Relaxed structures from a DFT study of Sc on Ga's site in GaN (P63mc)

They can include metastable forms and reference structures, such as a clean host or a free molecule. Learned potentials proposed many of the starting structures, and made any amorphous part.

A periodic cell (Ga77N78Sc), relaxed in HSE06:
156
Lattice="11.1469 -2.7582 5.178 -1.5924 -8.2745 10.356 6.3697 -5.5163 -10.356" pbc="T T T"
N 7.962 -6.439 -8.405
Ga 6.367 -7.353 -7.771
N 6.367 -7.352 -5.818
N 9.545 -7.358 -5.816
N 12.708 -7.359 -5.818
N 4.77 -4.602 -5.802
Ga 6.374 -9.19 -5.185
Ga 4.774 -6.439 -5.175
Ga 7.959 -6.438 -5.175
Ga 11.131 -6.436 -5.178
N 6.38 -9.186 -3.236
N 9.556 -9.193 -3.226
N 12.738 -9.194 -3.228
N 15.919 -9.196 -3.227
N 4.776 -6.439 -3.223
N 7.964 -6.434 -3.225
N 11.143 -6.436 -3.226
N 3.184 -3.682 -3.224
N 6.369 -3.679 -3.228
Ga 4.778 -10.079 -2.607
Ga 7.964 -10.113 -2.592
Ga 11.147 -10.114 -2.591
Ga 14.328 -10.115 -2.591
Ga 6.373 -7.35 -2.589
Ga 9.553 -7.355 -2.588
Ga 12.734 -7.356 -2.59
Ga 15.914 -7.36 -2.573
Ga 4.778 -4.599 -2.592
Ga 7.962 -4.595 -2.593
N 6.471 -12.929 -0.671
N 4.777 -9.998 -0.67
N 7.963 -10.114 -0.636
N 11.149 -10.112 -0.637
N 14.33 -10.112 -0.639
N 9.557 -7.354 -0.636
N 12.738 -7.354 -0.637
N 3.172 -7.328 -0.637
N 6.383 -7.332 -0.638
N 4.783 -4.6 -0.639
N 7.966 -4.591 -0.64
N 11.149 -4.599 -0.64
N 3.202 -1.861 -0.638
Sc 4.777 -11.953 -0.044
Ga 7.999 -11.96 -0.003
Ga 11.162 -11.95 0.001
Ga 14.332 -11.949 -0.006
Ga 6.382 -9.161 -0.003
Ga 9.557 -9.193 -0.001
Ga 12.739 -9.192 -0.001
Ga 4.779 -6.434 -0.003
Ga 7.971 -6.425 -0.001
Ga 11.147 -6.436 0
Ga 14.328 -6.437 0.003
Ga 3.191 -3.69 -0.001
Ga 6.372 -3.678 -0.003
Ga 1.616 -0.947 -0.004
N 9.549 -14.71 1.949
N 14.322 -11.944 1.943
N 9.552 -3.689 1.942
N 4.776 -11.953 2.023
N 7.965 -11.953 1.953
N 11.147 -11.951 1.954
N 3.183 -9.191 1.952
N 6.37 -9.193 1.952
N 9.553 -9.195 1.952
N 12.735 -9.191 1.951
N 1.588 -6.435 1.955
N 4.777 -6.438 1.951
N 7.962 -6.438 1.952
N 11.145 -6.437 1.953
N 3.185 -3.681 1.951
N 6.368 -3.679 1.951
Ga 6.377 -12.876 2.605
Ga 9.557 -12.872 2.589
Ga 12.739 -12.871 2.588
Ga 4.776 -10.105 2.606
Ga 7.962 -10.114 2.588
Ga 11.145 -10.112 2.589
Ga 14.327 -10.107 2.589
Ga 3.183 -7.353 2.587
Ga 6.37 -7.355 2.589
Ga 9.553 -7.356 2.588
Ga 12.737 -7.354 2.589
Ga 1.591 -4.595 2.586
Ga 4.777 -4.599 2.587
Ga 7.958 -4.602 2.588
Ga 11.146 -4.598 2.586
Ga 3.184 -1.842 2.588
Ga 6.362 -1.84 2.586
N 14.23 -15.686 4.507
N 9.553 -12.871 4.543
N 12.739 -12.871 4.543
N 1.595 -10.116 4.539
N 7.961 -10.114 4.542
N 11.144 -10.112 4.542
N 3.185 -7.356 4.539
N 6.365 -7.362 4.542
N 9.553 -7.357 4.542
N 12.734 -7.349 4.542
N 1.593 -4.596 4.537
N 4.772 -4.601 4.54
N 7.944 -4.62 4.54
N 11.145 -4.594 4.542
N 6.376 -12.874 4.555
N 4.775 -10.108 4.555
Ga 12.701 -14.718 5.174
Ga 4.775 -11.954 5.171
Ga 7.964 -11.95 5.183
Ga 11.145 -11.951 5.178
Ga 14.32 -11.918 5.175
Ga 3.182 -9.192 5.181
Ga 6.369 -9.197 5.183
Ga 9.552 -9.195 5.179
Ga 12.729 -9.183 5.18
Ga 1.596 -6.433 5.171
Ga 4.776 -6.438 5.176
Ga 7.955 -6.449 5.179
Ga 11.142 -6.434 5.178
Ga 3.184 -3.679 5.177
Ga 6.362 -3.682 5.174
Ga 9.528 -3.704 5.174
N 12.734 -14.712 7.129
N 11.146 -11.951 7.131
N 7.964 -11.949 7.135
N 3.184 -9.194 7.132
N 6.372 -9.196 7.135
N 9.554 -9.194 7.132
N 1.605 -6.432 7.12
N 4.781 -6.436 7.128
N 7.963 -6.439 7.132
N 11.144 -6.435 7.131
Ga 0.03 -7.372 7.748
Ga 9.555 -12.872 7.765
Ga 12.739 -12.872 7.763
Ga 1.595 -10.119 7.766
Ga 4.777 -10.116 7.764
Ga 7.965 -10.111 7.772
Ga 11.144 -10.113 7.77
Ga 3.192 -7.355 7.766
Ga 6.37 -7.356 7.765
Ga 9.555 -7.357 7.77
N 4.781 -10.116 9.716
N 7.968 -10.11 9.728
N 11.146 -10.113 9.727
N 3.215 -7.358 9.717
N 6.377 -7.355 9.716
N 9.558 -7.357 9.726
Ga 7.965 -11.954 10.349
Ga 11.148 -11.958 10.349
Ga 6.368 -9.192 10.349
Ga 3.19 -9.197 10.352
Ga 9.557 -9.193 10.372
N 11.149 -11.965 12.298
N 6.357 -9.19 12.298
N 9.555 -9.194 12.344
Ga 7.932 -10.129 12.926

A periodic cell (Ga77N78Sc), relaxed in DD-r2SCAN (18.4% exact exchange):
156
Lattice="11.0986 -2.7462 5.1569 -1.5855 -8.2385 10.3138 6.342 -5.4924 -10.3138" pbc="T T T"
N 7.927 -6.41 -8.37
Ga 6.339 -7.321 -7.739
N 6.338 -7.319 -5.794
N 9.503 -7.325 -5.792
N 12.652 -7.327 -5.795
N 4.749 -4.581 -5.778
Ga 6.347 -9.149 -5.164
Ga 4.753 -6.411 -5.153
Ga 7.923 -6.409 -5.154
Ga 11.081 -6.407 -5.157
N 9.514 -9.153 -3.213
N 12.682 -9.154 -3.215
N 15.85 -9.156 -3.214
N 6.353 -9.146 -3.223
N 4.756 -6.411 -3.21
N 7.929 -6.406 -3.212
N 11.094 -6.407 -3.213
N 3.17 -3.665 -3.211
N 6.341 -3.663 -3.216
Ga 7.929 -10.068 -2.581
Ga 11.098 -10.07 -2.58
Ga 14.266 -10.071 -2.58
Ga 4.757 -10.034 -2.597
Ga 6.345 -7.318 -2.578
Ga 9.512 -7.323 -2.578
Ga 12.679 -7.323 -2.579
Ga 15.844 -7.328 -2.562
Ga 4.757 -4.578 -2.581
Ga 7.927 -4.574 -2.582
N 6.447 -12.875 -0.67
N 4.756 -9.948 -0.67
N 7.929 -10.07 -0.634
N 11.1 -10.068 -0.635
N 14.267 -10.067 -0.636
N 3.157 -7.295 -0.635
N 6.356 -7.299 -0.636
N 9.515 -7.322 -0.634
N 12.682 -7.322 -0.635
N 4.762 -4.579 -0.636
N 7.931 -4.57 -0.638
N 11.1 -4.579 -0.638
N 3.188 -1.854 -0.636
Sc 4.756 -11.901 -0.047
Ga 7.966 -11.908 -0.003
Ga 11.113 -11.898 0.001
Ga 14.269 -11.897 -0.006
Ga 9.515 -9.153 -0.001
Ga 12.683 -9.152 -0.001
Ga 6.355 -9.12 -0.002
Ga 4.758 -6.405 -0.003
Ga 7.936 -6.396 0
Ga 11.099 -6.408 0
Ga 14.266 -6.408 0.003
Ga 3.177 -3.674 -0.001
Ga 6.344 -3.662 -0.002
Ga 1.61 -0.944 -0.003
N 9.508 -14.646 1.941
N 7.93 -11.901 1.945
N 11.099 -11.898 1.946
N 14.259 -11.891 1.935
N 3.169 -9.151 1.944
N 6.342 -9.153 1.944
N 9.511 -9.154 1.944
N 12.68 -9.15 1.943
N 1.581 -6.406 1.947
N 4.756 -6.409 1.943
N 7.927 -6.41 1.944
N 11.096 -6.408 1.944
N 3.171 -3.665 1.943
N 6.341 -3.662 1.943
N 9.51 -3.673 1.934
N 4.755 -11.901 2.017
Ga 6.35 -12.82 2.595
Ga 9.515 -12.816 2.579
Ga 12.683 -12.814 2.577
Ga 4.755 -10.06 2.596
Ga 7.927 -10.07 2.578
Ga 11.097 -10.068 2.579
Ga 14.264 -10.063 2.579
Ga 3.169 -7.32 2.577
Ga 6.342 -7.323 2.579
Ga 9.512 -7.324 2.578
Ga 12.681 -7.321 2.579
Ga 1.584 -4.575 2.576
Ga 4.756 -4.579 2.577
Ga 7.923 -4.582 2.577
Ga 11.097 -4.578 2.576
Ga 3.17 -1.834 2.578
Ga 6.334 -1.831 2.575
N 14.162 -15.62 4.486
N 6.348 -12.818 4.536
N 9.511 -12.814 4.524
N 12.683 -12.815 4.524
N 1.588 -10.071 4.52
N 4.754 -10.064 4.537
N 7.926 -10.069 4.524
N 11.095 -10.068 4.524
N 3.171 -7.324 4.52
N 6.337 -7.33 4.523
N 9.511 -7.325 4.523
N 12.679 -7.316 4.524
N 1.586 -4.575 4.518
N 4.751 -4.581 4.521
N 7.908 -4.601 4.521
N 11.096 -4.574 4.523
Ga 1.589 -6.405 5.15
Ga 12.644 -14.653 5.153
Ga 4.754 -11.901 5.151
Ga 7.929 -11.898 5.162
Ga 11.096 -11.898 5.157
Ga 14.256 -11.864 5.154
Ga 3.168 -9.152 5.16
Ga 6.341 -9.157 5.163
Ga 9.51 -9.155 5.158
Ga 12.672 -9.142 5.159
Ga 4.755 -6.41 5.155
Ga 7.92 -6.421 5.159
Ga 11.094 -6.406 5.157
Ga 3.169 -3.662 5.156
Ga 6.334 -3.665 5.153
Ga 9.485 -3.688 5.153
N 12.678 -14.647 7.1
N 7.929 -11.896 7.105
N 11.098 -11.898 7.102
N 3.169 -9.154 7.103
N 6.344 -9.155 7.106
N 9.513 -9.153 7.103
N 1.598 -6.403 7.09
N 4.76 -6.407 7.098
N 7.928 -6.411 7.103
N 11.096 -6.407 7.102
Ga 9.513 -12.816 7.733
Ga 12.684 -12.816 7.732
Ga 1.588 -10.075 7.735
Ga 4.756 -10.072 7.732
Ga 7.93 -10.067 7.741
Ga 11.096 -10.068 7.739
Ga 0.03 -7.34 7.716
Ga 3.178 -7.323 7.734
Ga 6.342 -7.323 7.734
Ga 9.513 -7.324 7.739
N 4.76 -10.072 9.676
N 7.933 -10.065 9.688
N 11.097 -10.068 9.687
N 3.202 -7.326 9.678
N 6.349 -7.322 9.676
N 9.516 -7.324 9.687
Ga 7.93 -11.901 10.307
Ga 11.1 -11.905 10.307
Ga 3.176 -9.157 10.31
Ga 6.339 -9.151 10.306
Ga 9.515 -9.152 10.331
N 11.1 -11.913 12.247
N 6.328 -9.149 12.247
N 9.513 -9.153 12.295
Ga 7.897 -10.085 12.873

A periodic cell (Ga77N78Sc), relaxed in r2SCAN:
156
Lattice="11.1433 -2.7573 5.1844 -1.5919 -8.2718 10.3687 6.3676 -5.5145 -10.3687" pbc="T T T"
N 7.959 -6.436 -8.416
Ga 6.365 -7.35 -7.779
N 9.542 -7.355 -5.824
N 12.704 -7.356 -5.826
N 6.364 -7.349 -5.826
N 4.768 -4.6 -5.81
Ga 6.372 -9.186 -5.19
Ga 4.772 -6.437 -5.18
Ga 7.955 -6.435 -5.181
Ga 11.126 -6.433 -5.183
N 6.378 -9.183 -3.241
N 9.552 -9.19 -3.231
N 12.733 -9.191 -3.233
N 15.914 -9.193 -3.232
N 4.775 -6.437 -3.228
N 7.961 -6.432 -3.23
N 11.139 -6.433 -3.231
N 3.182 -3.68 -3.229
N 6.366 -3.677 -3.234
Ga 4.776 -10.075 -2.609
Ga 7.961 -10.109 -2.594
Ga 11.143 -10.11 -2.593
Ga 14.323 -10.111 -2.593
Ga 9.55 -7.352 -2.59
Ga 12.73 -7.353 -2.592
Ga 15.909 -7.357 -2.575
Ga 6.37 -7.348 -2.591
Ga 4.777 -4.597 -2.593
Ga 7.959 -4.593 -2.595
N 6.471 -12.926 -0.674
N 4.775 -9.991 -0.674
N 7.961 -10.11 -0.638
N 11.145 -10.108 -0.639
N 14.325 -10.108 -0.641
N 9.553 -7.352 -0.638
N 12.734 -7.351 -0.639
N 3.17 -7.325 -0.639
N 6.381 -7.329 -0.64
N 4.782 -4.598 -0.64
N 7.963 -4.589 -0.642
N 11.145 -4.597 -0.642
N 3.2 -1.861 -0.64
Ga 7.996 -11.955 -0.002
Sc 4.775 -11.949 -0.044
Ga 11.158 -11.946 0.002
Ga 14.327 -11.945 -0.005
Ga 6.38 -9.158 -0.001
Ga 9.553 -9.19 0
Ga 12.734 -9.189 0
Ga 4.777 -6.432 -0.002
Ga 7.968 -6.422 0.001
Ga 11.143 -6.434 0.001
Ga 14.323 -6.434 0.004
Ga 3.19 -3.688 0
Ga 6.37 -3.676 -0.001
Ga 1.615 -0.946 -0.003
N 14.317 -11.94 1.944
N 9.548 -3.688 1.944
N 9.546 -14.705 1.951
N 4.774 -11.949 2.027
N 7.962 -11.949 1.954
N 11.143 -11.946 1.955
N 3.182 -9.188 1.953
N 6.367 -9.19 1.954
N 9.55 -9.191 1.953
N 12.731 -9.188 1.952
N 1.587 -6.432 1.956
N 4.775 -6.435 1.952
N 7.959 -6.436 1.953
N 11.141 -6.434 1.954
N 3.184 -3.679 1.953
N 6.366 -3.677 1.953
Ga 6.375 -12.871 2.61
Ga 9.553 -12.867 2.594
Ga 12.734 -12.866 2.592
Ga 4.774 -10.101 2.61
Ga 7.959 -10.11 2.592
Ga 11.141 -10.108 2.593
Ga 14.322 -10.104 2.593
Ga 3.182 -7.35 2.592
Ga 6.367 -7.353 2.594
Ga 9.55 -7.353 2.593
Ga 12.732 -7.351 2.594
Ga 1.591 -4.593 2.591
Ga 4.775 -4.597 2.592
Ga 7.956 -4.6 2.592
Ga 11.142 -4.596 2.591
Ga 3.182 -1.841 2.592
Ga 6.359 -1.838 2.59
N 14.222 -15.682 4.51
N 9.55 -12.866 4.547
N 12.734 -12.866 4.547
N 1.594 -10.112 4.543
N 7.957 -10.11 4.546
N 11.14 -10.108 4.547
N 3.183 -7.353 4.543
N 6.363 -7.36 4.546
N 9.55 -7.355 4.546
N 12.73 -7.346 4.547
N 1.592 -4.594 4.542
N 4.771 -4.599 4.544
N 7.941 -4.619 4.544
N 11.141 -4.592 4.546
N 6.373 -12.87 4.559
N 4.773 -10.104 4.56
Ga 12.696 -14.712 5.181
Ga 4.773 -11.949 5.179
Ga 7.961 -11.946 5.19
Ga 11.141 -11.946 5.185
Ga 14.314 -11.913 5.182
Ga 3.18 -9.189 5.188
Ga 6.367 -9.193 5.191
Ga 9.548 -9.192 5.186
Ga 12.724 -9.179 5.188
Ga 1.595 -6.431 5.178
Ga 4.774 -6.436 5.183
Ga 7.953 -6.447 5.187
Ga 11.138 -6.432 5.185
Ga 3.182 -3.677 5.184
Ga 6.36 -3.68 5.182
Ga 9.525 -3.702 5.181
N 12.729 -14.706 7.137
N 7.961 -11.944 7.142
N 11.143 -11.947 7.139
N 3.182 -9.19 7.14
N 6.369 -9.192 7.143
N 9.551 -9.19 7.14
N 1.604 -6.429 7.127
N 4.779 -6.433 7.135
N 7.96 -6.436 7.14
N 11.14 -6.433 7.139
Ga 9.551 -12.867 7.776
Ga 12.735 -12.867 7.774
Ga 1.594 -10.116 7.777
Ga 4.775 -10.112 7.774
Ga 7.962 -10.108 7.783
Ga 11.141 -10.109 7.781
Ga 0.029 -7.369 7.759
Ga 3.191 -7.352 7.776
Ga 6.368 -7.353 7.776
Ga 9.552 -7.354 7.781
N 4.779 -10.112 9.727
N 7.965 -10.106 9.739
N 11.142 -10.109 9.737
N 3.214 -7.355 9.728
N 6.375 -7.352 9.726
N 9.555 -7.354 9.737
Ga 11.144 -11.953 10.363
Ga 7.962 -11.949 10.363
Ga 3.189 -9.194 10.366
Ga 6.365 -9.188 10.363
Ga 9.553 -9.189 10.387
N 11.145 -11.961 12.312
N 6.354 -9.186 12.312
N 9.551 -9.19 12.358
Ga 7.929 -10.125 12.943
